Relaxed structures: Fm-3m NaCl(110) on Fd-3m MgSc2S4(110)

4 cells of NaCl(110) on 1 of MgSc2S4(110), with [1-10] along [1-10]; the film is strained by −4.2% and −4.2% in the plane and +3.7% along its normal. The learned potential PET-MAD placed the film on the substrate, for up to three pairs of terminations. DFT then relaxed up to 6 Å on each side of the interface, with the rest of the substrate held and the rest of the film rigid, and the same atoms of each slab alone.

The interface (40 Cl, 10 Mg, 40 Na, 40 S and 20 Sc atoms), relaxed in r2SCAN+rVV10:
150
Lattice="7.5195 0 0 0 10.6342 0 0 0 53.76" pbc="T T F"
S 3.776 6.367 7.239
S 3.757 1.553 7.575
Sc 3.76 4.106 7.758
Mg 3.76 7.926 9.069
S 1.801 9.395 9.314
S 5.714 9.401 9.319
Sc 2.06 1.17 9.417
Sc 5.458 1.175 9.417
S 1.918 3.827 9.371
S 5.599 3.829 9.376
Mg -0.001 5.178 9.642
S 0.001 1.29 10.969
Sc 0 9.346 11.082
S 3.757 1.477 11.189
Sc 3.76 4.069 11.268
S 3.759 6.582 11.29
S 7.518 6.778 11.329
Mg 3.76 0 13.079
Mg 0 2.659 13.079
S 1.991 4.066 13.079
S 5.529 4.066 13.079
Sc 1.88 6.646 13.079
Sc 5.64 6.646 13.079
S 1.769 9.226 13.079
S 5.751 9.226 13.079
S 3.76 6.568 14.848
S 0 6.725 14.848
Sc 3.76 3.988 14.959
Sc 0 9.305 14.959
S 0 1.251 15.069
S 3.76 1.408 15.069
Sc 1.88 1.329 16.838
Sc 5.64 1.329 16.838
S 1.991 3.909 16.838
S 5.529 3.909 16.838
Mg 0 5.317 16.838
Mg 3.76 7.976 16.838
S 1.769 9.383 16.838
S 5.751 9.383 16.838
S 0 1.251 18.607
S 3.76 1.408 18.607
Sc 3.76 3.988 18.718
Sc 0 9.305 18.718
S 3.76 6.568 18.829
S 0 6.725 18.829
Mg 3.759 10.507 20.496
Mg 0 2.621 20.59
S 1.976 4.083 20.615
S 5.544 4.082 20.617
Sc 1.886 6.685 20.589
Sc 5.633 6.685 20.589
S 1.727 9.228 20.604
S 5.791 9.228 20.603
S 3.758 1.447 22.371
S 3.759 6.598 22.359
S -0.001 6.756 22.353
Sc 3.759 4.074 22.471
Sc 7.517 9.325 22.63
S 7.515 1.299 22.67
Mg 7.514 4.848 23.712
Sc 2.079 1.184 24.157
Sc 5.433 1.185 24.16
S 1.987 3.775 24.358
S 5.523 3.776 24.366
Mg 3.756 8.048 24.447
S 1.758 9.428 24.373
S 5.756 9.428 24.375
S 3.753 1.395 26.037
Sc 3.749 4.045 26.224
S 3.746 6.416 26.183
Cl 1.927 3.874 28.066
Cl 5.558 3.877 28.076
Na 1.936 6.694 28.19
Na 5.55 6.696 28.194
Na 1.971 1.16 28.268
Na 5.527 1.163 28.274
Cl 1.819 9.258 28.271
Cl 5.634 9.26 28.276
Cl 7.5 6.527 30.145
Cl 7.504 1.317 30.177
Na 7.493 3.924 30.217
Na 3.727 9.227 30.16
Na 7.49 9.238 30.181
Cl 3.741 1.297 30.293
Na 3.733 3.927 30.268
Cl 3.739 6.543 30.267
Na 5.631 6.59 32.249
Na 1.843 1.252 32.269
Na 5.637 1.252 32.268
Cl 1.843 3.921 32.253
Cl 5.629 3.921 32.253
Na 1.847 6.59 32.251
Cl 1.848 9.238 32.262
Cl 5.621 9.238 32.263
Cl 3.737 1.263 34.293
Cl 7.497 1.263 34.293
Na 3.737 3.921 34.293
Na 7.497 3.921 34.293
Cl 3.737 6.58 34.293
Cl 7.497 6.58 34.293
Na 3.737 9.239 34.293
Na 7.497 9.239 34.293
Na 1.857 1.263 36.328
Na 5.617 1.263 36.328
Cl 1.857 3.921 36.328
Cl 5.617 3.921 36.328
Na 1.857 6.58 36.328
Na 5.617 6.58 36.328
Cl 1.857 9.239 36.328
Cl 5.617 9.239 36.328
Cl 3.737 1.263 38.364
Cl 7.497 1.263 38.364
Na 3.737 3.921 38.364
Na 7.497 3.921 38.364
Cl 3.737 6.58 38.364
Cl 7.497 6.58 38.364
Na 3.737 9.239 38.364
Na 7.497 9.239 38.364
Na 1.857 1.263 40.399
Na 5.617 1.263 40.399
Cl 1.857 3.921 40.399
Cl 5.617 3.921 40.399
Na 1.857 6.58 40.399
Na 5.617 6.58 40.399
Cl 1.857 9.239 40.399
Cl 5.617 9.239 40.399
Na 3.734 3.921 42.397
Na 7.494 3.921 42.397
Na 3.734 9.238 42.397
Na 7.494 9.238 42.397
Cl 3.74 1.261 42.454
Cl 7.499 1.261 42.454
Cl 3.74 6.578 42.454
Cl 7.499 6.578 42.454
Cl 1.855 3.919 44.423
Cl 5.614 3.919 44.423
Cl 1.855 9.236 44.423
Cl 5.614 9.236 44.423
Na 1.863 1.261 44.538
Na 5.623 1.261 44.538
Na 1.863 6.578 44.538
Na 5.623 6.578 44.538
Na 3.731 3.919 46.33
Na 7.491 3.919 46.33
Na 3.731 9.236 46.33
Na 7.491 9.236 46.33
Cl 3.742 1.259 46.548
Cl 7.502 1.259 46.548
Cl 3.742 6.577 46.548
Cl 7.502 6.577 46.548

The strained slab of Fm-3m NaCl(110) alone (40 Cl and 40 Na atoms), relaxed in r2SCAN+rVV10:
80
Lattice="7.5195 0 0 0 10.6342 0 0 0 32" pbc="T T F"
Cl 1.857 3.919 6.799
Cl 5.617 3.919 6.799
Cl 1.857 9.236 6.799
Cl 5.617 9.236 6.799
Na 1.851 1.262 7.015
Na 5.611 1.262 7.015
Na 1.851 6.579 7.015
Na 5.611 6.579 7.015
Na 3.736 3.921 8.808
Na 7.496 3.921 8.808
Na 3.736 9.238 8.808
Na 7.496 9.238 8.808
Cl 3.734 1.262 8.923
Cl 7.494 1.262 8.923
Cl 3.734 6.579 8.923
Cl 7.494 6.579 8.923
Na 1.854 1.264 10.946
Na 5.614 1.264 10.946
Cl 1.856 3.921 10.893
Cl 5.616 3.921 10.893
Na 1.854 6.581 10.946
Na 5.614 6.581 10.946
Cl 1.856 9.238 10.893
Cl 5.616 9.238 10.893
Cl 3.736 1.265 12.946
Cl 7.496 1.265 12.946
Na 3.736 3.923 12.946
Na 7.496 3.923 12.946
Cl 3.736 6.582 12.946
Cl 7.496 6.582 12.946
Na 3.736 9.24 12.946
Na 7.496 9.24 12.946
Na 1.856 1.265 14.982
Na 5.616 1.265 14.982
Cl 1.856 3.923 14.982
Cl 5.616 3.923 14.982
Na 1.856 6.582 14.982
Na 5.616 6.582 14.982
Cl 1.856 9.24 14.982
Cl 5.616 9.24 14.982
Cl 3.736 1.265 17.017
Cl 7.496 1.265 17.017
Na 3.736 3.923 17.017
Na 7.496 3.923 17.017
Cl 3.736 6.582 17.017
Cl 7.496 6.582 17.017
Na 3.736 9.24 17.017
Na 7.496 9.24 17.017
Na 1.856 1.265 19.052
Na 5.616 1.265 19.052
Cl 1.856 3.923 19.052
Cl 5.616 3.923 19.052
Na 1.856 6.582 19.052
Na 5.616 6.582 19.052
Cl 1.856 9.24 19.052
Cl 5.616 9.24 19.052
Na 3.733 3.922 21.05
Na 7.492 3.922 21.05
Na 3.733 9.24 21.05
Na 7.492 9.24 21.05
Cl 3.738 1.263 21.107
Cl 7.498 1.263 21.107
Cl 3.738 6.58 21.107
Cl 7.498 6.58 21.107
Cl 1.853 3.921 23.076
Cl 5.613 3.921 23.076
Cl 1.853 9.238 23.076
Cl 5.613 9.238 23.076
Na 1.862 1.262 23.191
Na 5.622 1.262 23.191
Na 1.862 6.579 23.191
Na 5.622 6.579 23.191
Na 3.73 3.921 24.983
Na 7.49 3.921 24.983
Na 3.73 9.238 24.983
Na 7.49 9.238 24.983
Cl 3.741 1.261 25.201
Cl 7.501 1.261 25.201
Cl 3.741 6.578 25.201
Cl 7.501 6.578 25.201
